Relaxed point defects in Pd5Ge2 (C2/c)

Each is one defect in a periodic cell, named by the atoms that it adds and removes. Nearby atoms may have rearranged, and its site needn't be the most stable one. Unless it was free, the lattice is the bulk crystal's, which may come from another functional.

One interstitial Cl atom (ClGe20Pd50), relaxed in r2SCAN with the lattice free:
71
Lattice="6.978 3.0797 -5.5658 6.4542 -9.2025 -0.0361 -5.9836 -9.2275 -5.5161" pbc="T T T"
Ge 2.322 -7.569 -10.669
Pd 4.435 -8.687 -9.97
Pd 3.736 -11.452 -9.749
Pd 0.791 -5.832 -9.563
Pd 3.701 -5.71 -9.495
Ge 5.779 -10.573 -8.753
Pd 8.577 -11.305 -8.55
Ge -0.604 -7.687 -8.45
Ge 5.785 -4.624 -8.452
Cl 3.964 -13.805 -8.319
Pd -0.419 -10.127 -8.29
Pd 1.893 -8.281 -8.311
Ge 2.078 -10.721 -8.151
Pd 5.994 -7.038 -8.225
Ge 8.57 -7.694 -8.142
Ge 2.189 -4.526 -7.941
Pd 6.304 -12.765 -7.813
Pd 4.224 -9.415 -7.211
Pd 4.221 -3.298 -7.067
Pd 0.683 -12.577 -7.039
Pd 7.091 -9.441 -6.994
Pd 7.077 -3.113 -6.981
Pd -2.262 -6.956 -6.852
Pd 3.452 -6.465 -6.771
Pd 0.544 -6.187 -6.819
Pd 9.973 -9.466 -6.714
Pd 3.485 -12.112 -6.55
Pd -2.961 -9.721 -6.631
Ge -0.848 -10.84 -5.932
Pd 8.096 -0.678 -5.859
Pd 1.715 -10.081 -5.755
Ge 5.523 -7.711 -5.845
Pd 8.097 -7.085 -5.803
Ge 11.86 -4.607 -5.772
Ge 5.582 -1.487 -5.773
Pd 1.636 -16.167 -5.6
Pd 5.721 -5.284 -5.578
Ge 8.351 -4.682 -5.587
Pd -0.685 -14.523 -5.472
Ge -0.893 -4.499 -5.498
Pd 1.736 -3.897 -5.507
Ge 2.052 -13.776 -5.349
Pd 5.815 -11.299 -5.318
Ge 8.389 -10.673 -5.276
Ge 1.876 -7.694 -5.312
Pd 5.743 0.9 -5.33
Pd -0.638 -8.503 -5.226
Pd 10.427 -6.271 -4.571
Pd 3.938 -8.918 -4.407
Pd 0.409 -12.133 -4.264
Pd -2.457 -5.912 -4.282
Pd 6.914 -2.994 -4.266
Pd 4.006 -2.716 -4.314
Pd 6.821 -8.942 -4.127
Pd 0.381 -6.068 -4.104
Pd 3.237 -5.883 -4.018
Pd 3.261 -11.91 -3.88
Pd 3.234 0.234 -3.874
Pd 7.608 -5.618 -3.308
Ge 5.269 -4.655 -3.144
Ge 5.342 -10.689 -2.979
Pd 1.463 -2.142 -2.86
Pd 1.437 -8.361 -2.843
Pd -0.957 -3.9 -2.676
Pd 5.335 -7.078 -2.572
Ge 1.672 -4.556 -2.633
Ge 8.132 -7.81 -2.368
Pd 3.673 -9.553 -1.675
Pd 3.757 -3.471 -1.59
Pd 6.525 -9.33 -1.292
Pd 2.936 -6.348 -1.237
